Relaxed structures: Zn0.375Cd0.625Se/Cd0.6875Mg0.3125S0.875Se0.125 on InP(001)

Each layer is strained to the substrate's lattice, and an alloy is one quasirandom cell.

A superlattice of the two layers (Cd33Mg6S21Se27Zn9), relaxed in r2SCAN:
96
Lattice="8.3226 0 0 0 8.3226 0 0 0 35.2549" pbc="T T T"
Zn 0.025 0.055 0.766
Cd 0.006 4.126 0.787
Cd 4.171 4.109 0.827
Cd 4.16 0.053 0.867
Se 1.95 0.126 2.288
Se 6.392 0.131 2.266
Se 2.076 4.048 2.407
Se 6.262 4.052 2.408
Zn 2.042 2.048 3.813
Zn 6.297 2.046 3.809
Cd 2.038 6.288 3.78
Cd 6.299 6.301 3.77
Se 4.17 1.956 5.107
Se 0.007 2.08 5.245
Se 4.171 6.345 5.294
Se 0.004 6.239 5.423
Zn 0.008 0.037 6.66
Zn 4.169 0.036 6.651
Zn 0.004 4.121 6.671
Cd 4.164 4.099 6.669
Se 2.086 0.019 7.988
Se 6.249 0.019 7.986
Se 1.962 4.161 8.128
Se 6.367 4.161 8.125
Cd 2.017 2.037 9.666
Cd 6.301 2.039 9.661
Cd 2.022 6.304 9.673
Cd 6.296 6.303 9.668
Se 4.161 2.081 11.161
Se 4.161 6.244 11.213
Se 8.317 1.953 11.339
Se 8.317 6.383 11.384
Cd 4.163 0.03 12.788
Cd 4.158 4.133 12.784
Cd 8.315 4.146 12.793
Zn 8.301 0.036 12.86
Se 1.986 0.108 14.28
Se 6.318 0.101 14.312
Se 2.081 4.063 14.388
Se 6.23 4.055 14.394
Zn 2.068 2.05 15.782
Zn 6.236 2.058 15.809
Cd 2.081 6.285 15.797
Cd 6.228 6.261 15.822
Se 0.001 2.051 17.141
Se 4.141 2.082 17.162
Se 4.144 6.216 17.412
Se 0.003 6.264 17.381
Cd 0.05 4.084 18.814
Mg 4.081 4.085 18.787
Cd 4.16 0.064 18.888
Cd 8.313 0.073 18.892
S 2.069 0.024 20.346
S 2.135 4.122 20.263
Se 6.174 4.115 20.256
S 6.243 0.029 20.357
Cd 2.056 6.212 21.731
Cd 2.067 2.097 21.801
Cd 6.266 6.256 21.788
Cd 6.256 2.052 21.882
S 4.144 6.239 23.191
S 0.026 2.134 23.312
S 4.136 2.071 23.26
S 0.016 6.182 23.273
Mg 0.012 4.165 24.678
Cd 4.142 4.182 24.665
Cd 0.019 8.31 24.694
Cd 4.14 8.289 24.666
S 6.288 4.109 26.029
S 6.223 0.037 26.114
S 2.027 4.175 26.087
S 2.099 8.307 26.167
Mg 2.153 2.1 27.399
Mg 6.162 2.102 27.423
Mg 2.093 6.222 27.445
Cd 6.23 6.205 27.478
Se 0.006 2.078 28.768
S 4.147 2.158 28.826
S 0.073 6.242 28.803
S 4.088 6.167 28.86
Cd 4.149 0.004 30.225
Cd 0.072 4.206 30.301
Mg 4.09 4.16 30.265
Cd 0.011 8.275 30.307
Se 6.193 4.2 31.733
S 2.102 8.3 31.735
S 6.222 8.291 31.706
S 2.148 4.188 31.759
Cd 6.268 2.015 33.19
Cd 2.075 2.068 33.162
Cd 2.088 6.262 33.25
Cd 6.256 6.318 33.302
S 4.163 2.069 34.593
S 0.019 1.968 34.659
S 4.157 6.253 34.724
S 0.024 6.37 34.769
